Relaxed structures: I41/amd ZrSiO4(100) on R-3m NaHoS2(0001)

2 cells of ZrSiO4(100) on 6 of NaHoS2(0001), with [010] along [1-100]; the film is strained by +3.1% and −1.5% in the plane and +0.2% along its normal. The learned potential PET-MAD placed the film on the substrate, for up to three pairs of terminations. DFT then relaxed up to 6 Å on each side of the interface, with the rest of the substrate held and the rest of the film rigid, and the same atoms of each slab alone.

The interface (18 Ho, 18 Na, 96 O, 36 S, 24 Si and 24 Zr atoms), relaxed in r2SCAN+rVV10:
216
Lattice="-5.8987 -3.4056 0 5.8987 -10.2168 0 0 0 53.76" pbc="T T F"
Na 1.938 -10.233 7.143
Na -0.028 -6.828 7.143
Na -1.995 -3.422 7.143
S 1.955 -7.953 8.5
S -0.011 -4.547 8.5
S -1.977 -1.142 8.5
S 0.005 -11.347 8.557
S -1.961 -7.942 8.557
S -3.928 -4.536 8.557
Ho 3.949 -9.074 10.025
Ho 1.983 -5.668 10.025
Ho 0.017 -2.263 10.025
Ho -0.022 -9.094 10.084
Ho -1.988 -5.688 10.084
Ho -3.954 -2.283 10.084
S 1.986 -10.204 11.574
S 0.019 -6.798 11.574
S 3.911 -6.823 11.577
S -1.947 -3.392 11.574
S 1.945 -3.417 11.577
S -0.021 -0.011 11.577
Na 0 -11.352 13.355
Na -1.966 -7.946 13.355
Na 1.966 -7.946 13.355
Na -3.932 -4.541 13.355
Na 0 -4.541 13.355
Na -1.966 -1.135 13.355
S 0 -9.082 15.124
S 3.933 -9.082 15.124
S -1.966 -5.676 15.124
S 1.966 -5.676 15.124
S -3.932 -2.27 15.124
S 0 -2.27 15.124
Ho 1.966 -10.217 16.63
Ho 0 -6.811 16.63
Ho 3.932 -6.811 16.63
Ho -1.966 -3.406 16.63
Ho 1.966 -3.406 16.63
Ho 0 0 16.63
S 0 -11.352 18.136
S -1.966 -7.946 18.136
S 1.966 -7.946 18.136
S -3.932 -4.541 18.136
S 0 -4.541 18.136
S -1.966 -1.135 18.136
Na 0 -9.082 19.905
Na 3.932 -9.082 19.905
Na -1.966 -5.676 19.905
Na 1.966 -5.676 19.905
Na -3.932 -2.27 19.905
Na 0 -2.27 19.905
S -0.01 -13.591 21.676
S -1.954 -10.206 21.712
S 1.93 -10.209 21.713
S -3.915 -6.809 21.661
S -0.019 -6.84 21.701
S -1.969 -3.387 21.657
Ho -3.961 -4.545 23.143
Ho 0.021 -4.529 23.143
Ho -0.035 -11.346 23.247
Ho 3.943 -11.322 23.163
Ho -1.991 -7.959 23.234
Ho 1.976 -7.93 23.223
S 1.95 -5.661 24.633
S -1.997 -5.624 24.625
S -3.937 -2.303 24.634
S 3.924 -9.072 24.693
S 0.015 -2.262 24.725
S 0.006 -9.079 24.872
Na -1.989 -3.361 25.968
Na 2.121 -10.379 26.137
Na -0.091 -6.646 26.12
O 0.86 -11.592 27.716
O 4.221 -10.791 27.722
O -2.047 -6.514 27.759
O 1.274 -5.699 27.756
O 2.083 -9.344 28.719
O -0.872 -4.226 28.742
O -2.855 -2.849 28.674
Si 1.444 -12.67 28.765
Si 3.688 -9.715 28.797
O -2.029 -9.131 28.831
O 4.195 -8.156 28.82
O 0.091 -7.935 28.804
Si -1.511 -7.577 28.842
Si 0.727 -4.609 28.81
O -4.972 -4.015 28.791
O 1.254 -3.054 28.813
Zr -0.017 -10.176 28.913
Zr 2.178 -7.11 28.941
Zr -2.956 -5.09 28.937
Zr -0.757 -1.977 28.914
O 0.983 -11.812 30.11
O 4.166 -10.58 30.125
O 1.213 -5.461 30.144
O -2.004 -6.706 30.155
O -0.209 -9.791 30.98
O 2.381 -7.501 30.983
O -3.158 -4.667 30.978
O -0.564 -2.388 30.975
Zr 0.727 -11.417 32.189
Zr 4.401 -10.973 32.198
O 2.384 -9.964 32.201
Si -0.761 -8.846 32.196
O 4.536 -8.718 32.197
O -2.361 -8.567 32.203
Si 2.937 -8.439 32.2
O -0.208 -7.319 32.203
Zr -2.226 -6.306 32.209
Zr 1.449 -5.864 32.202
O -0.569 -4.853 32.206
Si -3.709 -3.732 32.198
O 1.585 -3.605 32.204
O -5.308 -3.453 32.196
Si -0.014 -3.328 32.196
O -3.155 -2.208 32.204
O -0.222 -9.77 33.414
O 2.398 -7.509 33.413
O -3.172 -4.662 33.414
O -0.551 -2.401 33.413
O 0.924 -11.766 34.288
O 4.199 -10.623 34.288
O -2.026 -6.657 34.288
O 1.25 -5.514 34.288
Si 1.465 -12.697 35.505
Zr -0.018 -10.134 35.506
Si 3.659 -9.692 35.506
O 2.06 -9.399 35.507
O -2.032 -9.117 35.505
O 4.208 -8.164 35.505
O 0.115 -7.878 35.506
Si -1.484 -7.588 35.505
Zr 2.192 -7.148 35.506
Zr -2.968 -5.026 35.506
Si 0.71 -4.583 35.506
O -0.89 -4.291 35.507
O -4.982 -4.008 35.505
O 1.258 -3.056 35.505
O -2.835 -2.769 35.506
Zr -0.757 -2.039 35.506
O 0.924 -11.766 36.724
O 4.202 -10.622 36.724
O -2.026 -6.657 36.724
O 1.252 -5.513 36.724
O -0.225 -9.771 37.598
O 2.398 -7.509 37.598
O -3.174 -4.663 37.598
O -0.551 -2.4 37.598
Zr 0.717 -11.405 38.816
Zr 4.406 -10.986 38.817
O 2.392 -9.968 38.816
Si -0.765 -8.84 38.816
O 4.539 -8.729 38.817
O -2.364 -8.548 38.818
Si 2.94 -8.44 38.816
O -0.216 -7.313 38.816
Zr -2.232 -6.296 38.816
Zr 1.457 -5.877 38.817
O -0.558 -4.86 38.816
Si -3.714 -3.732 38.816
O 1.589 -3.621 38.817
O -5.314 -3.439 38.818
Si -0.009 -3.331 38.816
O -3.166 -2.204 38.816
O -0.222 -9.77 40.035
O 2.398 -7.509 40.034
O -3.172 -4.662 40.035
O -0.551 -2.401 40.034
O 0.924 -11.766 40.909
O 4.199 -10.623 40.908
O -2.026 -6.657 40.909
O 1.25 -5.514 40.908
Si 1.461 -12.695 42.122
Zr -0.026 -10.119 42.127
Si 3.662 -9.695 42.124
O 2.063 -9.413 42.12
O -2.044 -9.112 42.118
O 4.216 -8.17 42.119
O 0.11 -7.868 42.118
Si -1.489 -7.587 42.122
Zr 2.2 -7.163 42.126
Zr -2.975 -5.011 42.127
Si 0.713 -4.587 42.124
O -0.886 -4.305 42.12
O -4.993 -4.004 42.118
O 1.267 -3.062 42.119
O -2.84 -2.759 42.118
Zr -0.749 -2.055 42.126
O 0.916 -11.751 43.338
O 4.207 -10.64 43.339
O -2.033 -6.643 43.338
O 1.258 -5.532 43.339
O -0.258 -9.724 44.196
O 2.428 -7.563 44.196
O -3.207 -4.616 44.196
O -0.522 -2.454 44.196
Zr 0.686 -11.36 45.384
Zr 4.433 -11.04 45.383
Zr -2.264 -6.251 45.384
Zr 1.484 -5.931 45.383
Si -0.747 -8.877 45.541
Si 2.917 -8.413 45.54
Si -3.697 -3.768 45.541
Si -0.033 -3.305 45.54
O 2.425 -9.984 45.555
O 4.524 -8.772 45.555
O -2.354 -8.516 45.557
O -0.256 -7.304 45.556
O -0.524 -4.876 45.555
O 1.574 -3.664 45.555
O -5.303 -3.407 45.557
O -3.205 -2.196 45.556
O -0.14 -9.928 46.603
O 2.311 -7.361 46.602
O -3.09 -4.819 46.603
O -0.638 -2.253 46.602

The strained slab of I41/amd ZrSiO4(100) alone (96 O, 24 Si and 24 Zr atoms), relaxed in r2SCAN+rVV10:
144
Lattice="-5.8987 -3.4056 0 5.8987 -10.2168 0 0 0 32" pbc="T T F"
O 0.828 -11.605 6.562
O 4.28 -10.773 6.562
O -2.121 -6.496 6.562
O 1.33 -5.664 6.562
Si 1.437 -12.659 7.622
Si 3.671 -9.718 7.622
O 2.066 -9.355 7.607
O -2.002 -9.123 7.607
O 4.16 -8.146 7.607
O 0.093 -7.913 7.607
Si -1.512 -7.551 7.622
Si 0.722 -4.609 7.622
O -0.884 -4.247 7.607
O -4.951 -4.014 7.607
O 1.211 -3.038 7.607
O -2.856 -2.805 7.607
Zr 0.001 -10.171 7.775
Zr 2.158 -7.097 7.775
Zr -2.949 -5.063 7.775
Zr -0.791 -1.989 7.775
O 0.947 -11.811 8.963
O 4.161 -10.565 8.963
O -2.002 -6.703 8.963
O 1.212 -5.457 8.963
O -0.222 -9.784 9.824
O 2.382 -7.483 9.823
O -3.171 -4.675 9.824
O -0.567 -2.374 9.823
Zr 0.718 -11.411 11.035
Zr 4.392 -10.963 11.035
O 2.374 -9.955 11.039
Si -0.768 -8.836 11.038
O 4.528 -8.711 11.039
O -2.367 -8.555 11.04
Si 2.929 -8.43 11.038
O -0.213 -7.31 11.039
Zr -2.231 -6.303 11.035
Zr 1.443 -5.855 11.035
O -0.575 -4.847 11.039
Si -3.717 -3.728 11.038
O 1.579 -3.602 11.039
O -5.316 -3.446 11.04
Si -0.02 -3.321 11.038
O -3.163 -2.202 11.039
O -0.229 -9.763 12.253
O 2.392 -7.501 12.253
O -3.178 -4.654 12.253
O -0.558 -2.393 12.253
O 0.917 -11.758 13.127
O 4.192 -10.615 13.127
O -2.032 -6.65 13.127
O 1.243 -5.507 13.127
Si 1.459 -12.689 14.345
Zr -0.025 -10.127 14.346
Si 3.652 -9.684 14.346
O 2.053 -9.392 14.347
O -2.039 -9.109 14.345
O 4.201 -8.157 14.345
O 0.108 -7.87 14.346
Si -1.491 -7.581 14.345
Zr 2.185 -7.14 14.345
Zr -2.974 -5.018 14.346
Si 0.703 -4.576 14.346
O -0.896 -4.283 14.347
O -4.988 -4.001 14.345
O 1.252 -3.048 14.345
O -2.842 -2.762 14.346
Zr -0.764 -2.031 14.345
O 0.917 -11.758 15.563
O 4.195 -10.614 15.564
O -2.032 -6.65 15.563
O 1.246 -5.506 15.564
O -0.232 -9.764 16.438
O 2.392 -7.501 16.438
O -3.181 -4.655 16.438
O -0.558 -2.393 16.438
Zr 0.711 -11.397 17.656
Zr 4.399 -10.978 17.656
O 2.385 -9.961 17.655
Si -0.772 -8.833 17.656
O 4.532 -8.721 17.656
O -2.371 -8.54 17.657
Si 2.933 -8.432 17.655
O -0.223 -7.305 17.656
Zr -2.239 -6.288 17.656
Zr 1.45 -5.87 17.656
O -0.564 -4.852 17.655
Si -3.721 -3.724 17.656
O 1.583 -3.613 17.656
O -5.32 -3.432 17.657
Si -0.016 -3.324 17.655
O -3.172 -2.197 17.656
O -0.229 -9.763 18.874
O 2.392 -7.501 18.874
O -3.178 -4.654 18.874
O -0.558 -2.393 18.874
O 0.917 -11.758 19.748
O 4.192 -10.615 19.748
O -2.032 -6.65 19.748
O 1.243 -5.507 19.748
Si 1.454 -12.688 20.962
Zr -0.033 -10.112 20.967
Si 3.656 -9.688 20.964
O 2.057 -9.406 20.959
O -2.05 -9.104 20.958
O 4.21 -8.162 20.958
O 0.103 -7.86 20.958
Si -1.495 -7.579 20.962
Zr 2.193 -7.156 20.966
Zr -2.982 -5.003 20.967
Si 0.706 -4.58 20.964
O -0.893 -4.297 20.959
O -5 -3.996 20.958
O 1.26 -3.054 20.958
O -2.846 -2.752 20.958
Zr -0.756 -2.047 20.966
O 0.909 -11.744 22.178
O 4.2 -10.633 22.179
O -2.04 -6.635 22.178
O 1.251 -5.524 22.179
O -0.264 -9.716 23.036
O 2.421 -7.555 23.036
O -3.214 -4.608 23.036
O -0.528 -2.447 23.036
Zr 0.679 -11.352 24.224
Zr 4.427 -11.032 24.223
Zr -2.27 -6.244 24.224
Zr 1.477 -5.924 24.223
O 2.419 -9.977 24.394
Si -0.754 -8.869 24.381
O 4.517 -8.765 24.395
O -2.361 -8.508 24.396
Si 2.91 -8.405 24.379
O -0.263 -7.297 24.396
O -0.531 -4.868 24.394
Si -3.703 -3.761 24.381
O 1.568 -3.656 24.395
O -5.31 -3.4 24.396
Si -0.039 -3.297 24.379
O -3.212 -2.188 24.396
O -0.147 -9.92 25.442
O 2.304 -7.354 25.442
O -3.097 -4.812 25.442
O -0.645 -2.245 25.442
